Relaxed structures from a DFT study of an O vacancy near the interface of HfO2/SiO2 on Si0.75Ge0.25(001) strained to Si

They can include metastable forms and reference structures, such as a clean host or a free molecule. Learned potentials proposed many of the starting structures, and made any amorphous part.

A reaction's end (Ge22H5Hf33O129Si100, charge +1), relaxed in r2SCAN:
289
Lattice="10.8885 0 0 0 10.8885 0 1.0626 -0.3853 38.1647" pbc="T T T"
O 2.844 2.765 0.07
O 8.314 8.134 0.123
Si 4.049 3.862 0.226
Si 9.476 9.271 0.209
Si 1.595 1.75 0.327
Si 2 7.06 0.302
Si 4.07 9.389 0.282
Si 7.207 6.981 0.406
Si 7.504 1.804 0.493
Si 9.143 3.573 0.488
Ge 2.827 0.057 1.543
Si 0.245 8.139 1.506
Si 8.514 0.052 1.641
Si 5.677 2.775 1.612
Si 3.072 5.506 1.642
Ge 5.589 8.181 1.632
Ge 8.305 5.39 1.738
Ge 0.069 2.756 1.765
Si 4.295 1.375 2.941
Ge 1.559 4.211 2.999
Si 9.81 6.79 2.967
Si 1.522 9.523 2.975
Ge 7.02 9.613 2.973
Si 6.918 4.091 3.138
Si 4.338 6.806 3.113
Si 9.769 1.295 3.178
Si 5.614 0.042 4.377
Ge 2.933 2.736 4.359
Si 8.348 2.714 4.432
Si 0.205 5.508 4.439
Si 2.914 8.2 4.373
Ge 8.403 8.16 4.351
Si 0.26 -0.044 4.473
Si 5.653 5.472 4.518
Si 1.591 1.368 5.807
Si 6.977 1.367 5.758
Si 4.259 4.104 5.787
Si 9.738 4.097 5.784
Si 7.044 6.831 5.827
Si 1.569 6.853 5.761
Si 4.288 9.548 5.773
Si 9.742 9.519 5.778
Ge 8.357 0.001 7.142
Ge 5.611 2.717 7.148
Si 2.968 0.043 7.17
Si 0.213 2.732 7.164
Ge 2.909 5.48 7.166
Si 8.413 5.475 7.175
Ge 11.07 8.148 7.174
Si 5.66 8.194 7.17
Si 9.738 1.37 8.529
Ge 7 4.12 8.54
Si 4.319 6.818 8.55
Ge 1.569 9.57 8.545
Si 4.294 1.37 8.594
Si 1.55 4.102 8.556
Si 9.726 6.801 8.606
Si 7.011 9.533 8.569
Si 5.691 0.025 9.94
Si 11.039 0.006 9.917
Ge 8.355 2.697 9.95
Si 2.953 2.791 9.915
Si 5.638 5.467 9.949
Si 11.098 5.444 9.952
Ge 2.961 8.175 9.956
Si 8.364 8.185 9.956
Si 1.552 1.396 11.148
Si 9.701 4.108 11.283
Si 1.562 6.804 11.328
Si 6.988 6.824 11.299
Si 4.37 9.558 11.291
Si 7.003 1.34 11.403
Si 4.325 4.109 11.368
Si 9.698 9.552 11.364
Ge 2.958 0.099 12.519
Ge 11.045 2.658 12.557
Si 2.983 5.531 12.698
Ge 8.342 5.465 12.702
Si 11.097 8.18 12.683
Si 8.335 -0.017 12.816
Si 5.675 2.723 12.783
Ge 5.677 8.184 12.752
Ge 1.566 4.075 13.878
Si 1.649 9.582 13.887
Si 4.288 1.322 14.088
Si 9.767 1.32 14.1
Si 9.741 6.853 14.082
Si 7.016 4.085 14.19
Si 4.238 6.897 14.191
Ge 7.023 9.519 14.353
Si 2.62 2.485 15.217
Si 10.964 5.255 15.238
Si 0.542 0.153 15.311
Si 8.777 3.004 15.377
Si 5.841 5.733 15.442
Si 3.259 8.751 15.366
Si 5.046 10.406 15.416
Si 8.229 7.823 15.62
O 1.559 1.359 15.76
O 9.888 4.14 15.878
O 7.046 6.736 15.916
H 0.825 5.874 16.358
O 3.018 3.31 16.565
O 11.178 10.215 16.721
H 5.286 -0.054 16.827
O 8.349 2.309 16.804
O 2.475 8.625 16.844
O 5.106 5.336 16.852
O 8.877 8.06 17.125
Si 1.257 9.316 17.682
Si 2.569 3.34 18.104
O 6.603 3.655 18.157
O 9.929 5.856 18.213
Si 8.055 2.917 18.272
O 1.022 3.946 18.275
Si 5.315 4.65 18.283
Si 9.751 7.475 18.356
O 11.21 8.171 18.362
Si 10.325 4.337 18.645
O 2.624 1.858 18.717
O 3.833 4.141 18.786
O 1.905 10.212 18.872
O 7.735 1.704 19.273
O 5.839 5.647 19.454
Si 2.022 0.722 19.678
O 8.985 7.753 19.789
O 11.408 1.26 20.054
O 6.645 10.207 20.123
O 10.666 4.589 20.344
Si 7.57 0.627 20.461
H 0.729 4.709 20.492
O 9.115 0.174 20.722
Si 6.355 5.223 20.932
O 2.894 0.569 21.026
O 7.813 4.521 21.109
Si 10.385 0.994 21.253
Si 9.168 7.981 21.385
Hf 5.99 8.859 21.41
O 5.293 4.171 21.597
O 6.392 6.677 21.661
O 7.07 1.291 21.836
O 3.234 5.751 21.797
O 10.349 8.909 21.793
O 4.169 8.224 21.999
O 10.005 2.398 22.064
Hf 9.548 4.395 22.135
O 9.261 6.544 22.205
O 7.827 8.593 22.19
O 2.837 3.151 22.291
Si 3.887 4.365 22.34
O 1.563 7.695 22.284
O 11.07 0.268 22.523
Si 3.031 7.191 22.507
O 5.408 10.278 22.722
Hf 3.128 1.028 22.936
O 11.266 4.799 23.231
Hf 0.702 9.214 23.292
O 2.598 9.943 23.431
Hf 7.533 6.691 23.505
Hf 6.567 0.859 23.704
O 4.876 1.949 23.738
O 1.581 1.819 23.883
O 3.83 4.602 23.991
O 6.477 5.027 23.974
O 8.85 4.82 24.073
Hf 10.435 1.513 24.166
O 8.412 1.983 24.18
O 3.356 7.21 24.18
O 5.87 7.627 24.23
Hf 1.833 3.831 24.313
Hf 4.433 9.203 24.288
O 11.458 7.81 24.812
Hf 10.423 6.025 24.887
O 8.735 7.436 24.94
O 10.643 10.573 24.906
Hf 5.026 5.911 25.149
O 6.208 10.154 25.054
O 3.699 0.324 25.213
Hf 7.463 3.589 25.203
O 10.993 3.086 25.405
O 1.377 5.478 25.58
O 6.562 1.68 25.697
Hf 4.513 2.179 25.884
O 2.7 3.013 26.035
O 5.559 4 26.071
Hf 2.152 7.309 26.173
O 3.705 8.762 26.18
O 6.701 6.245 26.478
O 3.744 6.015 26.66
O 8.59 9.755 26.677
O 9.791 5.975 26.751
Hf 6.802 -0.268 26.93
O 1.449 0.765 27
Hf 8.294 7.572 26.951
O 1.274 9.105 27.027
Hf 10.507 10.401 26.968
O 7.988 3.747 27.068
Hf 3.005 10.456 27.074
O 9.915 1.442 27.166
Hf 0.936 2.704 27.32
O 4.685 0.869 27.503
O 6.492 8.79 27.711
Hf 6.509 4.91 28.072
O 1.931 6.881 28.219
O 9.97 7.931 28.167
O 7.263 1.122 28.339
O 10.386 3.899 28.348
Hf 8.878 2.474 28.544
O 2.246 3.768 28.467
O 4.907 3.654 28.604
Hf 3.373 5.453 28.657
O 8.026 6.168 28.702
Hf 9.958 5.836 28.918
O 5.22 6.372 29.001
O 2.762 9.706 29.028
O 10.61 10.319 29.035
Hf 0.829 8.496 29.144
Hf 5.597 1.869 29.368
O 0.914 1.854 29.492
O 7.305 3.46 29.558
Hf 5.761 8.315 29.556
O 5.41 10.469 29.805
O 3.726 1.493 30.041
O 11.067 6.92 30.264
O 9.275 1.864 30.428
Hf 2.347 2.951 30.361
O 2.89 5.094 30.53
O 7.379 8.186 30.525
Hf 3.609 10.35 30.682
Hf 10.898 0.473 30.754
O 9.54 4.657 30.878
O 4.397 8.458 31.041
O 0.905 9.346 31.045
O 5.847 2.495 31.387
Hf 7.927 3.233 31.564
O 1.942 0.846 31.748
O 1.046 3.669 31.808
Si 10.57 4.491 32.107
Si 7.706 8.385 32.097
O 3.498 3.366 32.217
O 7.063 4.918 32.219
Hf 11.159 7.856 32.317
O 9.874 0.082 32.434
O 2.388 7.197 32.414
O 9.167 7.821 32.355
O 7.46 9.934 32.462
Hf 2.51 5.169 32.626
Si 4.827 2.587 32.668
O 7.794 1.686 32.775
O 11.23 5.799 32.773
O 3.199 9.823 32.845
O 6.489 7.575 32.907
O 4.257 1.097 33.016
Si 8.399 0.229 33.081
Si 2.741 0.463 33.143
O 4.712 5.928 33.091
Hf 4.044 7.936 33.13
O 9.734 3.576 33.195
Si 6.364 5.921 33.244
O 5.435 3.305 33.997
O 11.185 8.714 34.093
O 1.915 0.769 34.455
O 2.428 5.176 34.579
O 8.25 0.048 34.7
O 7.174 5.821 34.653
Si 9.963 3.42 34.867
O 3.402 7.586 34.972
O 11.493 2.872 35.19
O 8.77 2.491 35.396
O 9.627 4.902 35.399
O 9.246 7.457 35.388
O 3.476 2.532 35.462
Si 5.104 2.784 35.53
Si 10.743 8.127 35.528
Si 1.944 1.953 35.58
Si 8.478 6.046 35.614
Si 2.424 6.426 35.608
Si 7.792 1.224 35.713
O 6.179 1.548 35.655
O 11.804 6.956 35.87
O 5.44 3.78 36.777
O 10.81 9.199 36.772
O 1.85 1.266 37.041
O 2.833 5.854 37.073
O 7.87 5.967 37.114
O 8.118 0.765 37.214
H 5.785 9.576 37.239
H 10.697 3.621 37.33
O 4.019 7.904 37.967

A reaction's end (Ge22H5Hf33O129Si100, charge +1), relaxed in r2SCAN:
289
Lattice="10.8885 0 0 0 10.8885 0 1.0626 -0.3853 38.1647" pbc="T T T"
O 2.837 2.762 0.087
O 8.305 8.133 0.137
Si 4.044 3.858 0.224
Si 9.472 9.267 0.204
Si 1.588 1.746 0.324
Si 1.994 7.053 0.293
Si 4.064 9.386 0.28
Si 7.2 6.976 0.401
Si 7.498 1.799 0.485
Si 9.137 3.568 0.485
Ge 2.819 0.052 1.541
Si 0.238 8.131 1.5
Si 8.508 0.047 1.636
Si 5.672 2.768 1.608
Si 3.065 5.501 1.639
Ge 5.581 8.174 1.629
Ge 8.296 5.383 1.735
Ge 0.059 2.748 1.764
Si 4.287 1.369 2.936
Ge 1.55 4.206 2.994
Si 9.802 6.783 2.961
Si 1.513 9.516 2.97
Ge 7.012 9.608 2.967
Si 6.909 4.084 3.135
Si 4.328 6.801 3.11
Si 9.758 1.288 3.175
Ge 8.393 8.153 4.344
Si 5.604 0.034 4.372
Ge 2.923 2.729 4.353
Si 8.337 2.706 4.429
Si 0.194 5.5 4.434
Si 2.903 8.193 4.37
Si 5.642 5.465 4.513
Si 0.25 10.835 4.468
Si 1.58 1.361 5.8
Si 6.966 1.358 5.754
Si 4.248 4.097 5.782
Si 9.727 4.089 5.779
Si 1.558 6.845 5.756
Si 7.033 6.823 5.821
Si 4.277 9.541 5.768
Si 9.731 9.511 5.772
Ge 8.345 -0.009 7.136
Ge 5.598 2.708 7.143
Si 2.956 0.035 7.163
Si 0.201 2.723 7.158
Ge 2.897 5.471 7.161
Si 8.401 5.465 7.169
Ge 11.058 8.139 7.169
Si 5.647 8.184 7.164
Si 9.726 1.36 8.521
Si 1.535 4.094 8.549
Ge 6.986 4.112 8.534
Si 4.306 6.809 8.544
Ge 1.558 9.56 8.539
Si 4.279 1.361 8.588
Si 9.714 6.789 8.6
Si 6.998 9.522 8.563
Si 5.675 0.013 9.931
Si 11.024 -0.007 9.91
Ge 8.343 2.688 9.94
Si 2.935 2.782 9.908
Si 11.086 5.436 9.949
Si 5.621 5.456 9.944
Si 8.349 8.17 9.949
Ge 2.948 8.164 9.95
Si 1.538 1.382 11.142
Si 9.685 4.098 11.277
Si 1.55 6.795 11.326
Si 6.971 6.813 11.296
Si 4.356 9.548 11.286
Si 6.988 1.33 11.388
Si 4.3 4.104 11.361
Si 9.687 9.532 11.354
Ge 2.942 0.087 12.513
Ge 11.041 2.659 12.55
Si 2.965 5.523 12.704
Ge 8.332 5.457 12.698
Ge 5.659 8.172 12.749
Si 11.084 8.166 12.683
Si 8.312 -0.042 12.793
Si 5.646 2.704 12.762
Ge 1.55 4.065 13.893
Si 1.636 9.572 13.886
Si 4.267 1.314 14.08
Si 9.762 1.278 14.068
Si 9.73 6.84 14.087
Si 6.957 4.087 14.167
Si 4.222 6.893 14.196
Ge 7.016 9.502 14.348
Si 2.617 2.484 15.23
Si 8.758 3.011 15.249
Si 10.934 5.232 15.248
Si 0.542 0.143 15.318
Si 3.244 8.748 15.372
Si 5.037 10.403 15.403
Si 5.822 5.74 15.459
Si 8.23 7.813 15.63
O 1.545 1.359 15.751
O 9.825 4.106 15.839
O 7.046 6.725 15.908
H 0.791 5.835 16.372
O 3.037 3.293 16.571
O 11.167 10.221 16.727
H 5.293 -0.042 16.81
H 7.944 1.389 16.781
O 8.368 2.262 16.824
O 2.466 8.637 16.844
O 5.096 5.352 16.866
O 8.874 8.066 17.125
Si 1.253 9.325 17.7
Si 2.565 3.341 18.115
O 6.629 3.669 18.089
O 1.012 3.931 18.202
O 9.94 5.857 18.16
Si 5.32 4.652 18.296
Si 8.101 3.038 18.423
Si 9.753 7.467 18.361
O 11.207 8.175 18.354
O 2.628 1.855 18.716
O 3.845 4.13 18.782
Si 10.404 4.405 18.751
O 1.908 10.224 18.873
O 7.711 1.691 19.225
O 5.865 5.621 19.466
Si 2.027 0.732 19.698
O 8.989 7.746 19.784
O 11.41 1.264 20.051
O 6.663 10.209 20.119
O 10.594 4.549 20.329
Si 7.569 0.637 20.471
O 9.123 0.215 20.71
O 2.902 0.573 21.036
Si 6.374 5.205 20.96
O 7.82 4.493 21.104
Si 10.4 1.014 21.268
Si 9.187 7.989 21.384
Hf 6.011 8.857 21.425
O 5.292 4.159 21.599
O 6.416 6.67 21.665
O 7.062 1.315 21.827
O 3.269 5.76 21.803
O 10.373 8.925 21.759
Hf 9.67 4.439 22.023
O 4.186 8.231 21.998
O 10.022 2.395 22.103
O 9.283 6.559 22.203
O 7.851 8.6 22.188
O 2.849 3.144 22.315
Si 3.889 4.365 22.348
O 1.583 7.709 22.276
O 11.091 0.269 22.52
Si 3.046 7.194 22.504
O 5.433 10.279 22.723
Hf 3.132 1.039 22.958
O 11.28 4.813 23.277
Hf 0.716 9.216 23.283
O 2.611 9.946 23.438
Hf 7.566 6.665 23.508
Hf 6.577 0.87 23.713
O 4.888 1.957 23.746
O 1.587 1.822 23.906
O 3.833 4.605 24.002
O 6.471 5.02 23.961
O 8.85 4.86 24.092
Hf 10.437 1.529 24.162
O 8.41 1.979 24.187
O 3.367 7.216 24.179
O 5.887 7.626 24.219
Hf 1.84 3.838 24.329
Hf 4.451 9.201 24.287
O 11.473 7.812 24.804
Hf 10.425 6.024 24.895
O 8.749 7.456 24.943
O 10.642 10.582 24.901
Hf 5.037 5.92 25.141
O 6.215 10.159 25.054
O 3.706 0.34 25.213
Hf 7.491 3.61 25.182
O 10.993 3.088 25.418
O 1.383 5.48 25.61
O 6.569 1.681 25.707
Hf 4.53 2.196 25.893
O 2.709 3.017 26.053
O 5.579 4.014 26.073
Hf 2.16 7.314 26.167
O 3.715 8.771 26.177
O 6.713 6.255 26.469
O 3.758 6.025 26.66
O 8.595 9.764 26.682
O 9.791 5.983 26.764
Hf 6.808 -0.258 26.929
Hf 8.3 7.581 26.946
O 1.452 0.77 27.002
O 1.279 9.11 27.022
Hf 10.514 10.407 26.957
O 7.994 3.751 27.065
Hf 3.012 10.466 27.064
O 9.919 1.446 27.174
Hf 0.938 2.709 27.322
O 4.688 0.874 27.508
O 6.493 8.797 27.711
Hf 6.511 4.911 28.054
O 1.942 6.893 28.222
O 9.973 7.939 28.172
O 7.266 1.124 28.347
O 10.388 3.905 28.357
Hf 8.877 2.482 28.537
O 2.243 3.779 28.475
O 4.908 3.651 28.592
Hf 3.376 5.462 28.65
O 8.023 6.17 28.703
Hf 9.954 5.844 28.914
O 5.224 6.374 28.999
O 2.766 9.712 29.022
O 10.618 10.325 29.032
Hf 0.833 8.502 29.138
Hf 5.598 1.873 29.364
O 0.92 1.858 29.497
Hf 5.764 8.315 29.549
O 7.301 3.463 29.557
O 5.41 10.47 29.807
O 3.729 1.497 30.049
O 11.068 6.927 30.268
O 9.276 1.871 30.428
Hf 2.353 2.957 30.359
O 2.906 5.101 30.533
O 7.38 8.19 30.524
Hf 10.899 0.48 30.746
Hf 3.608 10.351 30.675
O 9.535 4.661 30.887
O 4.398 8.458 31.041
O 0.915 9.352 31.043
O 5.848 2.498 31.391
Hf 7.927 3.235 31.554
O 1.944 0.85 31.752
O 1.05 3.68 31.805
Si 10.571 4.496 32.108
Si 7.706 8.392 32.094
O 3.497 3.369 32.224
O 7.066 4.92 32.222
Hf 11.159 7.86 32.303
O 9.876 0.083 32.431
O 2.388 7.203 32.415
O 9.167 7.831 32.36
O 7.456 9.941 32.46
Hf 2.51 5.175 32.615
Si 4.828 2.591 32.668
O 7.8 1.694 32.781
O 11.228 5.805 32.777
O 3.206 9.828 32.849
O 6.492 7.58 32.908
O 4.259 1.105 33.033
Si 8.401 0.234 33.074
Si 2.745 0.466 33.142
O 4.715 5.932 33.09
Hf 4.047 7.941 33.119
O 9.744 3.577 33.202
Si 6.365 5.927 33.24
O 5.434 3.31 34.001
O 11.19 8.711 34.092
O 1.918 0.77 34.458
O 2.429 5.175 34.575
O 8.254 0.049 34.697
O 7.175 5.825 34.654
Si 9.967 3.421 34.866
O 3.407 7.588 34.973
O 11.495 2.873 35.203
O 8.776 2.492 35.407
O 9.628 4.9 35.41
O 9.249 7.455 35.396
O 3.477 2.531 35.479
Si 5.104 2.784 35.527
Si 10.748 8.123 35.521
Si 1.944 1.952 35.578
Si 8.479 6.045 35.609
Si 2.428 6.426 35.597
Si 7.794 1.224 35.705
O 6.182 1.55 35.66
O 11.811 6.958 35.881
O 5.438 3.775 36.783
O 10.806 9.195 36.773
O 1.846 1.262 37.042
O 2.836 5.848 37.067
O 7.866 5.966 37.112
O 8.115 0.758 37.211
H 5.782 9.575 37.241
H 10.701 3.624 37.335
O 4.01 7.904 37.972

A reaction's end (Ge22H5Hf33O129Si100, charge +1), relaxed in r2SCAN:
289
Lattice="10.8885 0 0 0 10.8885 0 1.0626 -0.3853 38.1647" pbc="T T T"
O 2.846 2.785 0.072
O 8.316 8.152 0.123
Si 4.054 3.88 0.218
Si 9.482 9.287 0.202
Si 1.6 1.766 0.327
Si 2.007 7.077 0.297
Si 4.075 9.408 0.275
Si 7.212 6.996 0.403
Si 7.511 1.822 0.489
Si 9.151 3.593 0.483
Ge 2.836 0.077 1.54
Si 0.253 8.16 1.501
Si 8.525 0.072 1.637
Si 5.685 2.797 1.607
Si 3.082 5.527 1.639
Ge 5.596 8.203 1.626
Ge 8.314 5.41 1.735
Ge 0.076 2.778 1.763
Si 4.303 1.399 2.936
Ge 1.566 4.235 2.996
Si 9.817 6.814 2.963
Si 1.528 9.546 2.971
Ge 7.027 9.637 2.967
Si 6.924 4.115 3.135
Si 4.345 6.831 3.11
Si 9.776 1.319 3.175
Ge 8.412 8.187 4.347
Si 5.624 0.069 4.373
Si 8.356 2.74 4.429
Ge 2.943 2.762 4.356
Si 0.213 5.535 4.436
Si 2.922 8.227 4.37
Si 0.27 -0.017 4.47
Si 5.662 5.501 4.514
Si 1.6 1.398 5.804
Si 6.985 1.396 5.756
Si 4.269 4.134 5.784
Si 9.744 4.126 5.782
Si 1.576 6.883 5.757
Si 7.053 6.861 5.824
Si 9.751 9.549 5.773
Si 4.295 9.578 5.769
Ge 8.368 0.034 7.137
Ge 5.624 2.751 7.147
Si 2.979 0.075 7.168
Si 0.223 2.765 7.161
Ge 2.917 5.511 7.16
Si 8.422 5.508 7.174
Si 5.67 8.227 7.166
Ge 11.08 8.181 7.171
Si 9.748 1.404 8.525
Ge 7.011 4.155 8.545
Si 4.327 6.85 8.542
Ge 1.579 9.603 8.544
Si 4.304 1.408 8.59
Si 1.555 4.14 8.553
Si 9.735 6.837 8.604
Si 7.021 9.569 8.565
Si 11.048 0.041 9.915
Si 5.707 0.07 9.934
Si 2.96 2.83 9.91
Si 5.64 5.503 9.948
Ge 2.974 8.206 9.95
Ge 8.378 2.739 9.951
Si 11.108 5.486 9.953
Si 8.373 8.222 9.953
Si 1.56 1.437 11.143
Si 9.72 4.151 11.294
Si 1.576 6.843 11.33
Si 6.994 6.861 11.293
Si 4.384 9.597 11.275
Si 7.019 1.388 11.398
Si 4.322 4.15 11.371
Si 9.707 9.587 11.363
Ge 2.969 0.136 12.498
Ge 11.077 2.709 12.57
Ge 8.337 5.5 12.701
Si 2.984 5.572 12.717
Ge 5.691 8.235 12.741
Si 11.113 8.22 12.684
Si 8.356 0.036 12.809
Si 5.685 2.771 12.775
Ge 1.583 4.113 13.932
Si 1.654 9.644 13.881
Si 4.309 1.35 14.059
Si 9.774 1.388 14.097
Si 9.75 6.883 14.067
Si 7 4.137 14.2
Si 4.246 6.96 14.183
Ge 7.036 9.58 14.337
Si 2.69 2.518 15.234
Si 10.905 5.249 15.246
Si 0.562 0.241 15.296
Si 8.723 3.017 15.399
Si 5.858 5.826 15.443
Si 3.26 8.807 15.357
Si 5.058 10.452 15.412
Si 8.261 7.899 15.587
O 1.597 1.424 15.78
O 9.826 4.154 15.916
O 7.092 6.805 15.889
H 0.783 5.916 16.324
O 3.204 3.259 16.603
O 8.203 2.217 16.742
O 11.188 10.307 16.704
H 5.296 0.007 16.817
O 2.455 8.668 16.827
O 5.153 5.518 16.891
O 8.91 8.154 17.1
Si 1.296 9.449 17.667
O 6.051 3.259 17.818
Si 7.491 2.594 18.142
Si 2.737 3.411 18.123
O 1.268 4.193 18.158
Si 5.304 4.633 18.214
O 10.143 6.067 18.22
Si 9.767 7.689 18.373
O 11.212 8.393 18.441
H 8.387 3.54 18.846
O 3.82 4.371 18.83
O 2.025 10.357 18.787
O 2.662 2.013 18.865
Si 10.997 4.94 18.894
O 7.189 1.323 19.067
O 6.179 5.34 19.372
Si 2.059 0.787 19.722
O 8.952 7.807 19.778
O 11.422 1.242 20.065
O 6.631 9.942 20.182
Si 7.442 0.456 20.401
O 10.734 4.612 20.374
O 9.067 0.284 20.517
Si 6.412 5.094 20.957
O 2.907 0.549 21.062
Si 10.331 0.997 21.212
O 7.827 4.425 21.326
Si 9.158 7.981 21.389
Hf 5.945 8.719 21.535
O 5.247 4.124 21.56
O 6.38 6.595 21.595
O 10.346 8.923 21.732
O 7.025 1.134 21.797
O 3.193 5.704 21.817
O 4.076 8.169 21.963
O 10.005 2.392 22.05
Hf 9.685 4.402 22.082
O 9.294 6.53 22.161
O 2.844 3.093 22.34
Si 3.867 4.329 22.348
O 1.491 7.633 22.324
O 7.836 8.522 22.254
O 10.941 0.232 22.505
Si 2.966 7.139 22.524
O 5.313 10.247 22.756
Hf 3.15 0.985 22.976
O 11.304 4.789 23.296
Hf 0.656 9.191 23.3
Hf 7.578 6.604 23.472
O 2.544 9.903 23.452
Hf 6.553 0.795 23.703
O 4.897 1.93 23.76
O 1.561 1.756 23.878
O 3.832 4.577 23.999
O 6.473 4.981 23.967
Hf 10.415 1.478 24.149
O 8.39 1.929 24.149
O 8.872 4.804 24.071
O 5.856 7.591 24.114
O 3.329 7.184 24.194
Hf 1.84 3.773 24.336
Hf 4.395 9.17 24.316
O 11.441 7.778 24.833
Hf 10.431 5.981 24.918
O 8.719 7.386 24.931
O 10.632 10.541 24.904
Hf 5.031 5.894 25.128
O 6.2 10.1 25.059
O 3.699 0.29 25.208
Hf 7.477 3.552 25.165
O 10.989 3.044 25.41
O 1.381 5.434 25.631
O 6.575 1.629 25.707
Hf 4.537 2.157 25.901
O 2.708 2.961 26.047
O 5.574 3.973 26.06
Hf 2.147 7.273 26.182
O 3.707 8.729 26.209
O 6.681 6.243 26.461
O 3.757 5.984 26.655
O 8.587 9.724 26.671
O 9.779 5.95 26.773
Hf 8.287 7.547 26.945
Hf 6.801 10.595 26.93
O 1.44 0.736 27.003
O 7.987 3.722 27.042
O 1.27 9.078 27.032
Hf 10.503 10.373 26.969
Hf 2.997 10.431 27.083
O 9.907 1.413 27.172
Hf 0.927 2.675 27.328
O 4.685 0.831 27.506
O 6.492 8.764 27.718
Hf 6.5 4.88 28.039
O 1.944 6.865 28.232
O 9.963 7.909 28.172
O 7.259 1.093 28.346
O 10.377 3.876 28.354
Hf 8.866 2.454 28.535
O 2.239 3.746 28.471
O 4.904 3.614 28.574
Hf 3.372 5.428 28.652
O 8.007 6.146 28.691
Hf 9.939 5.814 28.925
O 5.22 6.338 28.999
O 2.752 9.692 29.034
O 10.603 10.297 29.037
Hf 0.822 8.472 29.147
Hf 5.594 1.843 29.367
O 0.912 1.831 29.493
O 7.296 3.443 29.547
Hf 5.762 8.281 29.555
O 5.409 10.445 29.809
O 3.723 1.473 30.043
O 11.06 6.897 30.268
O 9.269 1.85 30.423
Hf 2.344 2.929 30.363
O 2.903 5.066 30.532
O 7.378 8.166 30.529
Hf 3.61 10.329 30.683
Hf 10.89 0.455 30.752
O 9.53 4.643 30.881
O 4.393 8.433 31.038
O 0.895 9.327 31.047
O 5.838 2.485 31.384
Hf 7.918 3.219 31.554
O 1.938 0.829 31.75
O 1.04 3.656 31.802
Si 10.564 4.476 32.106
Si 7.703 8.371 32.101
O 3.486 3.342 32.229
O 7.062 4.904 32.221
Hf 11.155 7.837 32.316
O 9.868 0.073 32.436
O 2.385 7.178 32.411
O 9.163 7.806 32.363
O 7.456 9.92 32.466
Hf 2.505 5.151 32.624
Si 4.823 2.571 32.668
O 7.786 1.675 32.772
O 11.225 5.781 32.777
O 3.199 9.807 32.845
O 6.484 7.561 32.909
O 4.259 1.079 33.019
Si 8.393 0.219 33.081
Si 2.741 0.447 33.143
O 4.711 5.911 33.094
Hf 4.044 7.919 33.123
O 9.731 3.562 33.197
Si 6.362 5.907 33.246
O 5.436 3.293 33.993
O 11.19 8.704 34.089
O 1.92 0.759 34.459
O 2.425 5.17 34.581
O 8.245 0.044 34.703
O 7.176 5.812 34.655
Si 9.963 3.413 34.865
O 3.401 7.581 34.969
O 11.493 2.863 35.19
O 8.769 2.488 35.399
O 9.629 4.896 35.399
O 9.249 7.454 35.388
O 3.477 2.529 35.464
Si 5.104 2.782 35.529
Si 10.746 8.123 35.525
Si 1.945 1.948 35.578
Si 8.481 6.043 35.611
Si 2.424 6.422 35.605
Si 7.791 1.221 35.714
O 6.178 1.546 35.665
O 11.805 6.953 35.876
O 5.441 3.787 36.769
O 10.814 9.204 36.764
O 1.853 1.269 37.044
O 2.84 5.862 37.074
O 7.876 5.973 37.115
O 8.122 0.768 37.218
H 5.789 9.596 37.233
H 10.709 3.643 37.327
O 4.024 7.923 37.962
